Relaxed surfaces of Ba4Zn3Ga5 (P-6m2)

Miller indices refer to the conventional cell with roughly a = 8.8 Å, c = 5.1 Å. A slab's termination, or an adsorbate's site, needn't be the most stable one. Unless it was free, the lattice is the bulk crystal's, which may come from another functional.

A (20-21) slab (16 Ba, 20 Ga and 12 Zn atoms, net moment 0.6 μB), relaxed in r2SCAN with the first 24 atoms held:
48
Lattice="8.7937 0 0 4.3969 12.7903 0 0 0 26.0164" pbc="T T F"
Zn 2.211 1.865 10.959
Zn 6.583 1.865 10.959
Zn 4.397 8.247 10.977
Ga 8.794 8.256 10.965
Ba 4.397 4.68 11.475
Ba 8.794 4.687 11.466
Ba 6.605 11.072 11.48
Ba 10.982 11.072 11.48
Ga 4.397 1.095 11.998
Ga 8.794 1.105 11.985
Ga 6.609 7.505 11.978
Ga 10.978 7.505 11.978
Zn 2.211 5.993 14.018
Zn 6.583 5.993 14.018
Zn 4.397 12.375 14.036
Ga 8.794 12.384 14.024
Ba 2.209 2.41 14.539
Ba 6.585 2.41 14.539
Ba 4.397 8.808 14.534
Ba 8.794 8.815 14.525
Ga 8.794 5.233 15.044
Ga 6.609 11.633 15.038
Ga 10.978 11.633 15.038
Ga 4.397 5.223 15.057
Ga 8.794 4.165 8.1
Zn 4.397 4.019 8.242
Zn 6.586 10.439 8.188
Zn 11.001 10.439 8.188
Ba 8.794 0.625 8.401
Ba 6.619 6.961 8.383
Ba 10.968 6.961 8.383
Ba 4.397 0.58 8.454
Ga 2.148 3.329 8.854
Ga 6.646 3.329 8.854
Ga 4.397 9.74 8.914
Ga 8.794 9.728 8.873
Zn 6.577 10.179 17.141
Zn 11.011 10.179 17.141
Ga 4.397 3.802 17.184
Zn 8.794 3.808 17.166
Ba 4.397 0.127 17.645
Ba 8.794 0.101 17.646
Ba 6.585 6.502 17.69
Ba 11.003 6.502 17.69
Ga 2.19 2.948 17.815
Ga 6.604 2.948 17.815
Ga 4.397 9.322 17.834
Ga 8.794 9.39 17.802

A (20-21) slab (16 Ba, 20 Ga and 12 Zn atoms, net moment 0.3 μB), relaxed in r2SCAN with the first 16 atoms held:
48
Lattice="8.7937 0 0 4.3969 12.7903 0 0 0 28.0434" pbc="T T F"
Zn 2.211 1.865 12.999
Zn 6.583 1.865 12.999
Zn 4.397 8.247 13.017
Ga 8.794 8.256 13.005
Ba 4.397 4.68 13.515
Ba 8.794 4.687 13.506
Ba 6.605 11.072 13.52
Ba 10.982 11.072 13.52
Ga 4.397 1.095 14.038
Ga 8.794 1.105 14.025
Ga 6.609 7.505 14.018
Ga 10.978 7.505 14.018
Zn 2.211 5.993 16.059
Zn 6.583 5.993 16.059
Zn 4.397 12.375 16.076
Ga 8.794 12.384 16.064
Ga 6.608 4.318 8.783
Ga 4.378 10.722 8.858
Zn 4.433 4.27 10.115
Ga 8.808 4.424 10.072
Zn 6.586 10.707 10.112
Zn 10.982 10.652 10.106
Ba 10.975 7.115 10.315
Ba 6.646 7.292 10.325
Ba 4.381 0.715 10.384
Ba 8.815 0.929 10.377
Ga 2.203 3.495 10.836
Ga 8.789 9.905 10.916
Ga 6.619 3.366 11.114
Ga 4.391 9.753 11.144
Ba 6.573 2.327 16.426
Ba 8.783 8.728 16.475
Ba 2.217 2.429 16.613
Ba 4.39 8.815 16.592
Ga 8.772 5.244 16.994
Ga 10.992 11.655 17.015
Ga 4.416 5.36 17.146
Ga 6.589 11.761 17.138
Zn 8.431 3.653 18.879
Zn 10.636 10.086 18.923
Ga 4.716 3.668 19.031
Zn 7.015 10.129 19.005
Ba 13.056 12.508 19.537
Ba 2.079 6.002 19.588
Ba 4.455 0.099 19.686
Ba 6.632 6.406 19.756
Ga 8.882 8.906 20.096
Ga 6.627 2.637 20.156

A (0001) slab (8 Ba, 10 Ga and 6 Zn atoms, net moment 1.2 μB), relaxed in r2SCAN with the first 4 atoms held:
24
Lattice="8.7937 0 0 -4.3969 7.6156 0 0 0 26.0759" pbc="T T F"
Ba 2.188 1.263 13.038
Ba 6.605 1.263 13.038
Ba 0 5.077 13.038
Ba 4.397 5.089 13.038
Ba 2.188 1.244 8.345
Ba 4.413 5.098 8.345
Ga 4.422 2.524 10.413
Ga 8.756 0.022 10.51
Zn 2.151 3.835 10.451
Ga -2.188 6.341 10.518
Ga -0.003 2.527 10.613
Zn -2.15 3.8 10.551
Ga 2.207 6.355 10.613
Zn 0.031 7.578 10.551
Ga 4.388 2.544 15.484
Zn 2.236 3.786 15.5
Ga -2.214 6.355 15.507
Zn 4.367 0.024 15.588
Ga 0.041 2.497 15.633
Zn 6.56 3.822 15.588
Ga 2.255 6.332 15.633
Ga -4.362 7.595 15.591
Ba 6.571 1.284 17.745
Ba 0.01 5.071 17.684

A (30-31) slab (20 Ba, 25 Ga and 15 Zn atoms, net moment 1.3 μB), relaxed in r2SCAN with the first 18 atoms held:
60
Lattice="8.7937 0 0 4.3969 17.1925 0 0 0 27.1861" pbc="T T F"
Ba 8.794 10.397 12.448
Zn 2.211 7.529 12.452
Zn 6.583 7.529 12.452
Ba 4.397 10.391 12.458
Ga 6.609 13.26 12.451
Ga 10.978 13.26 12.451
Ga 4.397 1.233 13.596
Zn 8.794 1.226 13.61
Ba 2.209 4.096 13.602
Ba 6.585 4.096 13.602
Ga 4.397 6.957 13.611
Ga 8.794 6.964 13.596
Ga 2.212 0.674 14.727
Ga 6.581 0.674 14.727
Zn 6.583 12.136 14.728
Zn 11.005 12.136 14.728
Ba 4.397 14.998 14.734
Ba 8.794 15.003 14.724
Zn 6.572 15.142 8.146
Zn 11.015 15.142 8.146
Ba 6.626 11.911 8.997
Ba 10.961 11.911 8.997
Ga 4.397 14.588 9.03
Ga 8.794 14.749 9.014
Ga 8.794 9.163 9.241
Zn 4.397 9.107 9.395
Ba 8.794 5.774 10.141
Ga 6.637 8.504 10.127
Ga 10.951 8.504 10.127
Ba 4.397 5.764 10.165
Zn 2.189 2.866 10.503
Zn 6.604 2.866 10.503
Ba 6.594 16.684 11.195
Ba 10.994 16.684 11.195
Ga 4.397 2.381 11.333
Zn 4.397 13.718 11.32
Ga 8.794 13.742 11.277
Ga 8.794 2.406 11.371
Ba 6.58 8.704 15.751
Ba 11.008 8.704 15.751
Ga 4.397 5.822 15.889
Zn 8.794 5.816 15.889
Ga 4.397 11.637 15.97
Ga 8.794 11.607 15.973
Ga 2.197 5.342 17.034
Ga 6.596 5.342 17.034
Ba 4.397 2.442 17.086
Ba 8.794 2.408 17.07
Zn 6.591 16.811 17.065
Zn 10.997 16.811 17.065
Ga 4.397 16.129 17.861
Ga 8.794 16.179 17.851
Ga 4.397 10.522 18.236
Zn 8.794 10.504 18.221
Ba 6.587 13.275 18.276
Ba 11.001 13.275 18.276
Ga 6.605 9.726 18.961
Ga 10.982 9.726 18.961
Ba 4.397 7.031 19.127
Ba 8.794 6.997 19.132

A (11-21) slab (16 Ba, 20 Ga and 12 Zn atoms, net moment 3.8 μB), relaxed in r2SCAN with the first 24 atoms held:
48
Lattice="10.1847 0 0 -1.2044 10.1132 0 0 0 27.5106" pbc="T T F"
Zn 0.705 6.517 11.242
Ga 7.094 9.889 11.241
Zn 6.388 1.448 11.261
Ba 9.591 3.137 11.251
Ga 2.592 4.818 11.262
Ba 3.888 8.202 11.251
Ga 4.478 1.244 12.922
Ga 2.592 2.919 12.922
Ba 5.777 4.603 12.929
Ga 8.98 6.29 12.922
Zn 7.071 7.985 12.922
Ba 0.092 9.67 12.914
Ba 7.684 1.007 14.592
Ga 0.706 2.694 14.581
Zn 8.98 4.367 14.602
Ba 1.999 6.056 14.592
Ga 5.184 7.737 14.603
Zn 3.297 9.436 14.582
Zn 0.683 0.791 16.262
Ba 3.888 2.476 16.254
Ga 7.07 4.163 16.262
Ga 5.184 5.838 16.262
Ba 8.369 7.522 16.27
Ga 1.388 9.209 16.262
Ba 7.199 0.259 7.877
Ba 1.528 5.341 7.942
Ga 0.209 2.068 8.01
Ga 4.688 7.124 8.066
Zn 8.319 3.461 8.176
Zn 2.674 8.556 8.18
Ga 0.013 0.074 9.537
Ba 3.251 1.714 9.578
Ga 6.306 3.383 9.608
Zn 4.526 5.11 9.554
Ba 7.748 6.789 9.581
Ga 0.615 8.458 9.583
Zn 7.049 2.232 17.938
Ba 0.056 3.871 17.942
Ga 3.255 5.654 17.901
Zn 1.366 7.266 17.947
Ga 8.959 0.604 17.996
Ba 4.577 8.928 17.972
Zn 3.372 3.671 19.361
Ga -0.65 6.968 19.442
Ga 7.821 8.724 19.439
Ga 5.087 1.909 19.45
Ba 1.93 0.134 19.629
Ba 6.43 5.287 19.617
